Relaxed structures from a DFT study of a neutral In atom on Ga's site in clean GaAs(001)-c(4×4)α

They can include metastable forms and reference structures, such as a clean host or a free molecule. Learned potentials proposed many of the starting structures, and made any amorphous part.

A slab (As59Ga50H12In), relaxed in r2SCAN+rVV10 with the first 28 atoms held:
122
Lattice="11.2954 0 0 0 11.2954 0 0 0 32.5" pbc="T T F"
H 3.413 0.589 6
H 9.061 0.589 6
H 5.058 2.235 6
H 10.706 2.235 6
H 0.589 3.413 6
H 6.237 3.413 6
H 3.413 6.237 6
H 9.061 6.237 6
H 5.058 7.882 6
H 10.706 7.882 6
H 0.589 9.061 6
H 6.237 9.061 6
As 4.236 1.412 6.994
As 9.883 1.412 6.994
As 1.412 4.236 6.994
As 7.06 4.236 6.994
As 4.236 7.06 6.994
As 9.883 7.06 6.994
As 1.412 9.883 6.994
As 7.06 9.883 6.994
Ga 0 0 8.406
Ga 5.648 0 8.406
Ga 2.824 2.824 8.406
Ga 8.472 2.824 8.406
Ga 0 5.648 8.406
Ga 5.648 5.648 8.406
Ga 2.824 8.472 8.406
Ga 8.472 8.472 8.406
As 1.424 1.374 9.813
As 7.071 1.373 9.82
As 4.195 4.245 9.819
As 9.845 4.247 9.817
As 1.422 7.021 9.82
As 7.071 7.021 9.814
As 4.197 9.894 9.817
As 9.845 9.894 9.819
Ga 5.606 2.784 11.2
Ga 11.261 2.787 11.193
Ga 5.611 8.432 11.193
Ga 11.257 8.435 11.202
Ga 2.747 5.57 11.267
Ga 8.395 5.574 11.26
Ga 2.75 11.225 11.26
Ga 8.398 11.221 11.269
As 4.189 1.362 12.626
As 9.849 1.369 12.617
As 4.196 7.011 12.615
As 9.833 7.013 12.621
As 1.341 4.167 12.67
As 6.989 4.173 12.66
As 1.347 9.827 12.662
As 6.991 9.811 12.664
Ga 8.433 2.769 14.037
Ga 2.787 8.416 14.037
Ga 2.776 2.759 14.059
Ga 5.587 5.604 14.06
Ga 11.222 5.6 14.058
Ga 8.423 8.406 14.059
Ga 5.583 11.238 14.058
Ga 11.24 11.257 14.063
As 7.031 1.348 15.436
As 1.356 7.024 15.436
As 1.365 1.359 15.487
As 4.178 4.185 15.465
As 9.805 4.191 15.477
As 7.009 7.002 15.484
As 4.184 9.811 15.477
As 9.826 9.832 15.461
Ga 5.625 2.76 16.834
Ga 2.754 5.618 16.844
Ga 11.221 2.776 16.881
Ga 8.403 5.598 16.92
Ga 5.604 8.409 16.912
Ga 11.247 8.425 16.867
Ga 2.77 11.216 16.889
Ga 8.419 11.241 16.877
As 4.277 1.295 18.228
As 1.293 4.273 18.237
As 9.83 1.337 18.301
As 6.987 4.152 18.307
As 4.155 6.989 18.3
As 9.836 7.037 18.308
As 1.335 9.828 18.308
As 7.035 9.833 18.315
Ga 8.419 2.747 19.711
In 2.792 2.787 19.737
Ga 5.541 5.544 19.707
Ga 11.231 5.634 19.733
Ga 2.75 8.416 19.711
Ga 8.478 8.474 19.736
Ga 5.631 11.234 19.733
Ga 11.199 11.201 19.754
As 6.999 6.997 20.986
As 9.896 4.108 21.096
As 4.107 9.896 21.096
As 1.288 1.286 21.189
As 7.028 1.362 21.18
As 1.363 7.027 21.18
As 4.236 4.237 21.339
As 9.842 9.843 21.269
Ga 8.383 5.532 22.328
Ga 5.535 8.385 22.326
Ga 2.735 0.006 22.648
Ga 0.008 2.736 22.647
Ga 8.557 0.151 22.682
Ga 5.554 2.636 22.667
Ga 2.635 5.553 22.668
Ga 0.152 8.557 22.681
As 9.765 6.981 23.766
As 6.981 9.765 23.767
As 7.051 4.2 23.992
As 4.201 7.052 23.988
As 4.125 1.347 24.177
As 1.347 4.125 24.178
As 10.053 1.293 24.25
As 1.292 10.052 24.252
Ga 9.246 3.485 24.698
Ga 6.404 6.404 24.664
Ga 3.485 9.245 24.698
As 10.8 5.327 25.322
As 8.096 8.096 25.266
As 5.327 10.801 25.322

A slab (As59Ga50H12In), relaxed in r2SCAN+rVV10 with the first 28 atoms held:
122
Lattice="11.2954 0 0 0 11.2954 0 0 0 32.5" pbc="T T F"
H 3.413 0.589 6
H 9.061 0.589 6
H 5.058 2.235 6
H 10.706 2.235 6
H 0.589 3.413 6
H 6.237 3.413 6
H 3.413 6.237 6
H 9.061 6.237 6
H 5.058 7.882 6
H 10.706 7.882 6
H 0.589 9.061 6
H 6.237 9.061 6
As 4.236 1.412 6.994
As 9.883 1.412 6.994
As 1.412 4.236 6.994
As 7.06 4.236 6.994
As 4.236 7.06 6.994
As 9.883 7.06 6.994
As 1.412 9.883 6.994
As 7.06 9.883 6.994
Ga 0 0 8.406
Ga 5.648 0 8.406
Ga 2.824 2.824 8.406
Ga 8.472 2.824 8.406
Ga 0 5.648 8.406
Ga 5.648 5.648 8.406
Ga 2.824 8.472 8.406
Ga 8.472 8.472 8.406
As 1.424 1.372 9.818
As 7.069 1.378 9.816
As 4.201 4.244 9.817
As 9.845 4.246 9.819
As 1.418 7.023 9.816
As 7.07 7.021 9.818
As 4.195 9.895 9.818
As 9.847 9.89 9.817
Ga 5.611 2.786 11.207
Ga 11.259 2.784 11.198
Ga 5.608 8.434 11.196
Ga 11.257 8.432 11.208
Ga 2.748 5.573 11.252
Ga 8.396 5.572 11.265
Ga 2.749 11.221 11.268
Ga 8.397 11.222 11.252
As 4.19 1.363 12.63
As 9.844 1.353 12.613
As 4.176 7.019 12.611
As 9.834 7.011 12.628
As 1.358 4.165 12.655
As 6.996 4.172 12.675
As 1.348 9.818 12.675
As 6.988 9.83 12.652
Ga 8.434 2.743 14.044
Ga 5.563 5.607 14.042
Ga 11.249 5.595 14.042
Ga 8.421 8.431 14.039
Ga 2.779 2.76 14.064
Ga 2.783 8.414 14.069
Ga 5.582 11.243 14.067
Ga 11.238 11.252 14.069
As 9.898 4.114 15.429
As 6.935 7.078 15.417
As 1.378 1.346 15.49
As 7.011 1.351 15.467
As 4.179 4.185 15.474
As 1.356 7.003 15.468
As 4.17 9.842 15.5
As 9.824 9.83 15.472
Ga 5.572 2.737 16.876
Ga 11.271 2.751 16.913
Ga 2.756 5.59 16.881
In 8.406 5.598 16.946
Ga 5.581 8.435 16.918
Ga 11.271 8.446 16.882
Ga 2.768 11.242 16.926
Ga 8.417 11.24 16.887
As 9.83 1.338 18.309
As 4.184 1.361 18.327
As 1.371 4.195 18.326
As 4.155 6.99 18.308
As 1.348 9.84 18.324
As 7.023 9.845 18.327
As 6.906 4.069 18.402
As 9.93 7.106 18.406
Ga 5.487 5.519 19.741
Ga 2.753 8.414 19.725
Ga 5.611 11.253 19.746
Ga 8.417 2.716 19.752
Ga 2.777 2.779 19.75
Ga 11.286 5.613 19.773
Ga 8.478 8.504 19.77
Ga 11.223 11.231 19.763
As 6.986 6.984 20.98
As 1.36 1.365 21.125
As 9.896 4.111 21.105
As 4.114 9.891 21.109
As 7.03 1.335 21.215
As 1.384 7.028 21.214
As 4.132 4.15 21.279
As 9.857 9.874 21.287
Ga 8.379 5.539 22.328
Ga 5.543 8.376 22.334
Ga 2.742 0.034 22.624
Ga 5.524 2.627 22.647
Ga 0.034 2.745 22.632
Ga 8.565 0.145 22.715
Ga 2.631 5.525 22.679
Ga 0.151 8.564 22.685
As 9.759 6.987 23.769
As 6.989 9.753 23.781
As 7.031 4.196 23.969
As 4.205 7.031 23.985
As 4.124 1.344 24.184
As 10.081 1.3 24.24
As 1.338 4.124 24.201
As 1.294 10.078 24.225
Ga 9.234 3.482 24.669
Ga 6.405 6.395 24.678
Ga 3.478 9.238 24.664
As 10.775 5.323 25.322
As 8.096 8.085 25.284
As 5.316 10.784 25.318

A slab (As59Ga50H12In), relaxed in r2SCAN+rVV10 with the first 28 atoms held:
122
Lattice="11.2954 0 0 0 11.2954 0 0 0 32.5" pbc="T T F"
H 3.413 0.589 6
H 9.061 0.589 6
H 5.058 2.235 6
H 10.706 2.235 6
H 0.589 3.413 6
H 6.237 3.413 6
H 3.413 6.237 6
H 9.061 6.237 6
H 5.058 7.882 6
H 10.706 7.882 6
H 0.589 9.061 6
H 6.237 9.061 6
As 4.236 1.412 6.994
As 9.883 1.412 6.994
As 1.412 4.236 6.994
As 7.06 4.236 6.994
As 4.236 7.06 6.994
As 9.883 7.06 6.994
As 1.412 9.883 6.994
As 7.06 9.883 6.994
Ga 0 0 8.406
Ga 5.648 0 8.406
Ga 2.824 2.824 8.406
Ga 8.472 2.824 8.406
Ga 0 5.648 8.406
Ga 5.648 5.648 8.406
Ga 2.824 8.472 8.406
Ga 8.472 8.472 8.406
As 1.428 1.371 9.812
As 7.071 1.373 9.823
As 4.196 4.247 9.824
As 9.84 4.249 9.813
As 1.422 7.022 9.821
As 7.073 7.016 9.811
As 4.195 9.9 9.812
As 9.846 9.894 9.822
Ga 5.61 2.785 11.207
Ga 11.258 2.786 11.177
Ga 5.61 8.433 11.175
Ga 11.258 8.434 11.209
Ga 2.747 5.575 11.272
Ga 8.395 5.572 11.265
Ga 2.751 11.222 11.267
Ga 8.399 11.221 11.272
As 4.19 1.363 12.631
As 9.862 1.369 12.611
As 4.192 7.037 12.609
As 9.833 7.01 12.627
As 1.322 4.169 12.654
As 6.995 4.172 12.675
As 1.351 9.822 12.675
As 6.992 9.793 12.651
Ga 2.749 2.761 14.038
Ga 8.461 2.769 14.042
Ga 5.588 5.635 14.04
Ga 5.584 11.213 14.04
Ga 11.221 5.598 14.067
Ga 2.787 8.419 14.069
Ga 8.423 8.403 14.064
Ga 11.243 11.257 14.07
As 7.093 1.27 15.382
As 4.1 4.266 15.39
As 1.367 1.359 15.497
As 9.823 4.19 15.507
As 1.345 7.017 15.462
As 7.011 7.003 15.496
As 4.183 9.832 15.507
As 9.838 9.819 15.467
In 5.597 2.761 16.865
Ga 11.249 2.775 16.916
Ga 2.733 5.614 16.879
Ga 8.43 5.621 16.937
Ga 5.604 8.414 16.922
Ga 11.246 8.422 16.881
Ga 2.746 11.221 16.931
Ga 8.441 11.218 16.886
As 9.831 1.339 18.31
As 1.372 4.195 18.326
As 4.157 6.989 18.308
As 9.859 7.037 18.33
As 1.324 9.815 18.326
As 7.021 9.848 18.327
As 4.121 1.301 18.403
As 7.067 4.227 18.401
Ga 5.521 5.547 19.738
Ga 11.259 5.609 19.748
Ga 2.752 8.41 19.725
Ga 8.473 8.48 19.744
Ga 8.45 2.748 19.753
Ga 2.752 2.779 19.776
Ga 5.607 11.231 19.772
Ga 11.219 11.228 19.763
As 6.985 7.006 21.008
As 1.341 1.362 21.144
As 9.919 4.111 21.134
As 4.109 9.874 21.127
As 7.031 1.359 21.192
As 1.364 7.025 21.194
As 4.149 4.156 21.258
As 9.85 9.858 21.269
Ga 8.382 5.54 22.331
Ga 5.536 8.378 22.364
Ga 2.738 0.032 22.627
Ga 5.525 2.631 22.642
Ga 8.561 0.15 22.692
Ga 0.041 2.74 22.663
Ga 2.629 5.525 22.657
Ga 0.147 8.563 22.68
As 9.76 6.989 23.772
As 6.983 9.767 23.789
As 7.029 4.2 23.968
As 4.191 7.025 24.002
As 4.122 1.349 24.178
As 10.064 1.292 24.246
As 1.356 4.129 24.21
As 1.288 10.075 24.225
Ga 9.231 3.481 24.669
Ga 6.401 6.399 24.677
Ga 3.474 9.24 24.67
As 10.779 5.322 25.322
As 8.094 8.091 25.284
As 5.309 10.793 25.326

A slab (As59Ga50H12In), relaxed in r2SCAN+rVV10 with the first 28 atoms held:
122
Lattice="11.2954 0 0 0 11.2954 0 0 0 32.5" pbc="T T F"
H 3.413 0.589 6
H 9.061 0.589 6
H 5.058 2.235 6
H 10.706 2.235 6
H 0.589 3.413 6
H 6.237 3.413 6
H 3.413 6.237 6
H 9.061 6.237 6
H 5.058 7.882 6
H 10.706 7.882 6
H 0.589 9.061 6
H 6.237 9.061 6
As 4.236 1.412 6.994
As 9.883 1.412 6.994
As 1.412 4.236 6.994
As 7.06 4.236 6.994
As 4.236 7.06 6.994
As 9.883 7.06 6.994
As 1.412 9.883 6.994
As 7.06 9.883 6.994
Ga 0 0 8.406
Ga 5.648 0 8.406
Ga 2.824 2.824 8.406
Ga 8.472 2.824 8.406
Ga 0 5.648 8.406
Ga 5.648 5.648 8.406
Ga 2.824 8.472 8.406
Ga 8.472 8.472 8.406
As 1.422 1.373 9.819
As 7.066 1.375 9.816
As 4.199 4.242 9.818
As 9.844 4.247 9.818
As 1.421 7.026 9.816
As 7.071 7.019 9.817
As 4.197 9.894 9.819
As 9.85 9.893 9.817
Ga 5.609 2.783 11.208
Ga 11.256 2.787 11.198
Ga 5.611 8.431 11.196
Ga 11.26 8.435 11.208
Ga 2.748 5.574 11.251
Ga 8.396 5.573 11.266
Ga 2.749 11.221 11.266
Ga 8.398 11.222 11.252
As 4.189 1.362 12.631
As 9.824 1.373 12.613
As 4.196 6.999 12.611
As 9.835 7.012 12.627
As 1.339 4.185 12.655
As 6.994 4.17 12.673
As 1.349 9.82 12.677
As 7.007 9.81 12.652
Ga 2.774 2.785 14.039
Ga 2.788 8.389 14.045
Ga 5.607 11.238 14.043
Ga 11.213 11.257 14.045
Ga 8.428 2.768 14.069
Ga 5.588 5.602 14.067
Ga 11.224 5.601 14.067
Ga 8.426 8.407 14.064
As 1.289 1.434 15.418
As 4.258 9.754 15.429
As 7.01 1.35 15.468
As 4.178 4.184 15.474
As 9.811 4.201 15.501
As 1.357 7.005 15.468
As 7.023 6.99 15.49
As 9.825 9.831 15.472
Ga 5.62 2.786 16.876
Ga 11.226 2.797 16.913
Ga 2.756 5.589 16.881
Ga 8.407 5.597 16.933
Ga 5.627 8.389 16.919
Ga 11.221 8.397 16.882
In 2.768 11.243 16.938
Ga 8.417 11.24 16.887
As 9.831 1.337 18.309
As 1.372 4.194 18.325
As 7.001 4.166 18.323
As 4.155 6.99 18.307
As 9.835 7.011 18.329
As 7.022 9.845 18.327
As 4.279 1.456 18.406
As 1.251 9.745 18.403
Ga 8.424 2.745 19.725
Ga 5.517 5.525 19.714
Ga 11.257 5.607 19.747
Ga 8.472 8.474 19.744
Ga 2.782 2.808 19.776
Ga 2.747 8.385 19.75
Ga 11.192 11.225 19.79
Ga 5.639 11.259 19.772
As 6.982 6.988 20.989
As 1.361 1.363 21.119
As 9.898 4.108 21.111
As 4.111 9.894 21.102
As 7.051 1.36 21.213
As 1.361 7.004 21.214
As 4.153 4.173 21.279
As 9.831 9.853 21.289
Ga 8.379 5.537 22.33
Ga 5.536 8.383 22.336
Ga 2.741 0.033 22.619
Ga 5.529 2.632 22.645
Ga 0.039 2.739 22.634
Ga 8.564 0.148 22.717
Ga 2.63 5.522 22.682
Ga 0.145 8.559 22.681
As 9.758 6.985 23.772
As 6.978 9.763 23.784
As 7.031 4.197 23.975
As 4.196 7.039 23.987
As 4.121 1.349 24.176
As 10.087 1.293 24.243
As 1.345 4.114 24.206
As 1.288 10.079 24.216
Ga 9.237 3.477 24.667
Ga 6.399 6.399 24.673
Ga 3.472 9.245 24.669
As 10.779 5.318 25.321
As 8.09 8.089 25.281
As 5.307 10.792 25.323

A slab (As59Ga50H12In), relaxed in r2SCAN+rVV10 with the first 28 atoms held:
122
Lattice="11.2954 0 0 0 11.2954 0 0 0 32.5" pbc="T T F"
H 3.413 0.589 6
H 9.061 0.589 6
H 5.058 2.235 6
H 10.706 2.235 6
H 0.589 3.413 6
H 6.237 3.413 6
H 3.413 6.237 6
H 9.061 6.237 6
H 5.058 7.882 6
H 10.706 7.882 6
H 0.589 9.061 6
H 6.237 9.061 6
As 4.236 1.412 6.994
As 9.883 1.412 6.994
As 1.412 4.236 6.994
As 7.06 4.236 6.994
As 4.236 7.06 6.994
As 9.883 7.06 6.994
As 1.412 9.883 6.994
As 7.06 9.883 6.994
Ga 0 0 8.406
Ga 5.648 0 8.406
Ga 2.824 2.824 8.406
Ga 8.472 2.824 8.406
Ga 0 5.648 8.406
Ga 5.648 5.648 8.406
Ga 2.824 8.472 8.406
Ga 8.472 8.472 8.406
As 1.423 1.374 9.821
As 7.077 1.359 9.814
As 4.197 4.246 9.827
As 9.859 4.242 9.81
As 1.408 7.026 9.814
As 7.07 7.021 9.821
As 4.191 9.911 9.809
As 9.845 9.893 9.825
Ga 5.611 2.761 11.189
Ga 11.261 2.784 11.207
Ga 8.418 5.571 11.249
Ga 11.254 8.435 11.215
Ga 5.609 8.459 11.178
Ga 2.725 5.574 11.255
Ga 2.746 11.225 11.274
Ga 8.4 11.218 11.281
As 4.189 1.363 12.639
As 9.855 1.357 12.639
As 7.07 4.095 12.609
As 9.833 7.011 12.637
As 4.117 7.097 12.557
As 1.342 4.167 12.683
As 1.335 9.833 12.683
As 6.99 9.811 12.68
Ga 2.753 2.735 14.078
Ga 8.455 2.745 14.079
In 5.587 5.613 14.084
Ga 11.224 5.597 14.077
Ga 2.764 8.438 14.077
Ga 8.447 8.43 14.078
Ga 5.582 11.24 14.076
Ga 11.239 11.256 14.085
As 1.354 1.347 15.513
As 7.011 1.349 15.476
As 9.824 4.19 15.515
As 1.358 7.003 15.475
As 4.185 9.83 15.515
As 9.837 9.843 15.49
As 4.101 4.105 15.566
As 7.092 7.084 15.59
Ga 5.595 2.733 16.91
Ga 11.246 2.776 16.93
Ga 2.728 5.587 16.919
Ga 11.251 8.42 16.892
Ga 2.771 11.239 16.938
Ga 8.415 11.243 16.901
Ga 8.437 5.6 16.97
Ga 5.607 8.442 16.962
As 9.829 1.34 18.322
As 6.989 4.152 18.324
As 4.156 6.991 18.317
As 1.339 9.825 18.328
As 4.197 1.355 18.353
As 1.353 4.194 18.36
As 9.87 7.026 18.355
As 7.024 9.866 18.363
Ga 8.418 2.749 19.733
Ga 5.519 5.521 19.716
Ga 2.753 8.414 19.732
Ga 2.781 2.777 19.759
Ga 11.257 5.612 19.783
Ga 8.479 8.475 19.754
Ga 11.224 11.226 19.765
Ga 5.61 11.259 19.782
As 6.986 6.983 20.99
As 1.361 1.359 21.128
As 9.888 4.11 21.125
As 4.11 9.888 21.125
As 7.032 1.368 21.209
As 1.371 7.03 21.209
As 4.154 4.154 21.261
As 9.857 9.856 21.273
Ga 8.371 5.537 22.344
Ga 5.54 8.372 22.341
Ga 2.738 0.034 22.635
Ga 0.037 2.738 22.634
Ga 8.566 0.148 22.692
Ga 5.526 2.637 22.657
Ga 2.637 5.524 22.658
Ga 0.15 8.566 22.691
As 9.759 6.987 23.774
As 6.988 9.758 23.774
As 7.027 4.198 23.993
As 4.201 7.027 23.989
As 4.123 1.348 24.188
As 10.079 1.291 24.234
As 1.349 4.122 24.19
As 1.291 10.077 24.236
Ga 9.239 3.477 24.665
Ga 6.404 6.403 24.688
Ga 3.478 9.237 24.665
As 10.785 5.317 25.316
As 8.098 8.096 25.285
As 5.318 10.785 25.316

A slab (As59Ga50H12In), relaxed in r2SCAN+rVV10 with the first 28 atoms held:
122
Lattice="11.2954 0 0 0 11.2954 0 0 0 32.5" pbc="T T F"
H 3.413 0.589 6
H 9.061 0.589 6
H 5.058 2.235 6
H 10.706 2.235 6
H 0.589 3.413 6
H 6.237 3.413 6
H 3.413 6.237 6
H 9.061 6.237 6
H 5.058 7.882 6
H 10.706 7.882 6
H 0.589 9.061 6
H 6.237 9.061 6
As 4.236 1.412 6.994
As 9.883 1.412 6.994
As 1.412 4.236 6.994
As 7.06 4.236 6.994
As 4.236 7.06 6.994
As 9.883 7.06 6.994
As 1.412 9.883 6.994
As 7.06 9.883 6.994
Ga 0 0 8.406
Ga 5.648 0 8.406
Ga 2.824 2.824 8.406
Ga 8.472 2.824 8.406
Ga 0 5.648 8.406
Ga 5.648 5.648 8.406
Ga 2.824 8.472 8.406
Ga 8.472 8.472 8.406
As 1.439 1.367 9.809
As 7.07 1.373 9.825
As 9.845 4.246 9.822
As 4.182 4.252 9.815
As 1.421 7.021 9.825
As 7.066 7.034 9.809
As 4.197 9.894 9.821
As 9.85 9.88 9.815
Ga 5.586 2.786 11.189
Ga 11.284 2.785 11.18
Ga 8.395 5.595 11.249
Ga 5.608 8.436 11.205
Ga 11.26 8.43 11.215
Ga 2.744 5.576 11.28
Ga 2.753 11.218 11.274
Ga 8.398 11.199 11.256
As 9.921 1.294 12.559
As 4.189 1.362 12.639
As 6.919 4.245 12.609
As 4.18 7.031 12.637
As 9.834 7.01 12.637
As 1.339 4.167 12.683
As 1.362 9.806 12.683
As 6.989 9.814 12.68
Ga 2.776 2.76 14.073
In 8.44 2.769 14.086
Ga 5.565 5.629 14.077
Ga 11.248 5.622 14.081
Ga 2.787 8.415 14.084
Ga 8.422 8.407 14.074
Ga 5.557 11.217 14.08
Ga 11.262 11.234 14.078
As 1.365 1.361 15.505
As 4.178 4.185 15.482
As 1.369 7.017 15.484
As 7.011 7.004 15.504
As 4.171 9.819 15.523
As 9.823 9.833 15.48
As 6.932 1.272 15.558
As 9.905 4.271 15.602
Ga 5.568 2.76 16.909
Ga 2.759 5.589 16.895
Ga 5.606 8.411 16.936
Ga 11.244 8.427 16.891
Ga 2.765 11.246 16.938
Ga 8.414 11.212 16.926
Ga 11.278 2.777 16.956
Ga 8.409 5.628 16.971
As 9.831 1.338 18.318
As 6.988 4.154 18.324
As 4.158 6.989 18.32
As 1.333 9.831 18.328
As 4.179 1.374 18.352
As 1.393 4.197 18.361
As 9.85 7.046 18.354
As 7.021 9.827 18.362
Ga 8.419 2.747 19.728
Ga 5.521 5.52 19.721
Ga 2.749 8.417 19.727
Ga 2.783 2.78 19.785
Ga 11.257 5.615 19.756
Ga 8.477 8.475 19.78
Ga 11.222 11.229 19.77
Ga 5.607 11.257 19.756
As 6.985 6.977 21.003
As 1.356 1.361 21.138
As 9.894 4.11 21.111
As 4.108 9.894 21.114
As 7.03 1.361 21.196
As 1.364 7.031 21.199
As 4.161 4.156 21.274
As 9.857 9.863 21.284
Ga 8.379 5.529 22.344
Ga 5.535 8.378 22.338
Ga 2.739 0.033 22.635
Ga 0.031 2.743 22.636
Ga 8.561 0.154 22.694
Ga 5.533 2.631 22.657
Ga 2.632 5.529 22.655
Ga 0.151 8.565 22.691
As 9.761 6.986 23.774
As 6.985 9.761 23.774
As 7.034 4.193 23.993
As 4.196 7.032 23.985
As 4.127 1.346 24.187
As 10.074 1.296 24.236
As 1.346 4.127 24.189
As 1.293 10.075 24.236
Ga 9.242 3.481 24.679
Ga 6.401 6.4 24.673
Ga 3.479 9.239 24.671
As 10.789 5.324 25.323
As 8.093 8.093 25.278
As 5.319 10.785 25.32

A slab (As59Ga50H12In), relaxed in r2SCAN+rVV10 with the first 28 atoms held:
122
Lattice="11.2954 0 0 0 11.2954 0 0 0 32.5" pbc="T T F"
H 3.413 0.589 6
H 9.061 0.589 6
H 5.058 2.235 6
H 10.706 2.235 6
H 0.589 3.413 6
H 6.237 3.413 6
H 3.413 6.237 6
H 9.061 6.237 6
H 5.058 7.882 6
H 10.706 7.882 6
H 0.589 9.061 6
H 6.237 9.061 6
As 4.236 1.412 6.994
As 9.883 1.412 6.994
As 1.412 4.236 6.994
As 7.06 4.236 6.994
As 4.236 7.06 6.994
As 9.883 7.06 6.994
As 1.412 9.883 6.994
As 7.06 9.883 6.994
Ga 0 0 8.406
Ga 5.648 0 8.406
Ga 2.824 2.824 8.406
Ga 8.472 2.824 8.406
Ga 0 5.648 8.406
Ga 5.648 5.648 8.406
Ga 2.824 8.472 8.406
Ga 8.472 8.472 8.406
As 1.422 1.374 9.822
As 7.087 1.367 9.812
As 4.197 4.246 9.826
As 9.83 4.252 9.81
As 1.419 7.035 9.814
As 7.069 7.02 9.82
As 4.201 9.88 9.81
As 9.846 9.895 9.825
Ga 5.636 2.785 11.187
Ga 11.234 2.787 11.182
Ga 5.611 8.429 11.206
Ga 11.257 8.438 11.214
Ga 2.749 11.198 11.249
Ga 2.747 5.596 11.257
Ga 8.392 5.575 11.272
Ga 8.402 11.219 11.281
As 4.269 1.286 12.557
As 9.842 1.371 12.641
As 1.264 4.241 12.609
As 4.193 7.017 12.64
As 9.821 7.025 12.634
As 6.994 4.172 12.683
As 1.349 9.822 12.685
As 7.003 9.799 12.678
In 2.78 2.755 14.081
Ga 8.431 2.77 14.078
Ga 5.613 5.63 14.081
Ga 11.2 5.621 14.076
Ga 2.785 8.415 14.079
Ga 8.423 8.406 14.079
Ga 5.604 11.218 14.074
Ga 11.215 11.233 14.084
As 7.01 1.352 15.475
As 9.823 4.188 15.515
As 1.357 7.004 15.476
As 7.022 7.016 15.512
As 4.181 9.832 15.514
As 9.813 9.82 15.49
As 1.285 1.28 15.59
As 4.258 4.266 15.568
Ga 5.625 2.764 16.911
Ga 2.757 5.619 16.92
Ga 8.41 5.596 16.944
Ga 5.601 8.417 16.935
Ga 11.248 8.419 16.892
Ga 8.412 11.243 16.9
Ga 11.219 2.772 16.956
Ga 2.765 11.214 16.964
As 9.809 1.337 18.343
As 4.197 1.374 18.328
As 1.371 4.195 18.336
As 7.008 4.154 18.349
As 4.156 7.011 18.342
As 9.85 7.022 18.332
As 7.019 9.848 18.339
As 1.333 9.807 18.35
Ga 5.52 5.523 19.722
Ga 8.476 8.474 19.746
Ga 8.418 2.747 19.762
Ga 2.781 2.779 19.754
Ga 11.256 5.61 19.754
Ga 2.749 8.416 19.761
Ga 11.221 11.224 19.771
Ga 5.607 11.26 19.754
As 6.987 6.987 20.992
As 1.362 1.362 21.126
As 9.903 4.114 21.126
As 4.112 9.904 21.125
As 7.02 1.358 21.21
As 1.358 7.02 21.21
As 4.151 4.153 21.262
As 9.851 9.852 21.273
Ga 8.38 5.541 22.34
Ga 5.542 8.382 22.337
Ga 2.739 0.042 22.638
Ga 0.043 2.74 22.637
Ga 8.561 0.144 22.691
Ga 5.518 2.631 22.658
Ga 2.629 5.518 22.659
Ga 0.144 8.563 22.69
As 9.758 6.987 23.78
As 6.986 9.759 23.781
As 7.029 4.197 23.979
As 4.197 7.03 23.976
As 10.077 1.29 24.228
As 4.118 1.352 24.199
As 1.351 4.119 24.201
As 1.289 10.077 24.23
Ga 9.236 3.475 24.662
Ga 6.398 6.399 24.677
Ga 3.475 9.237 24.662
As 10.782 5.313 25.321
As 8.09 8.09 25.288
As 5.312 10.783 25.32
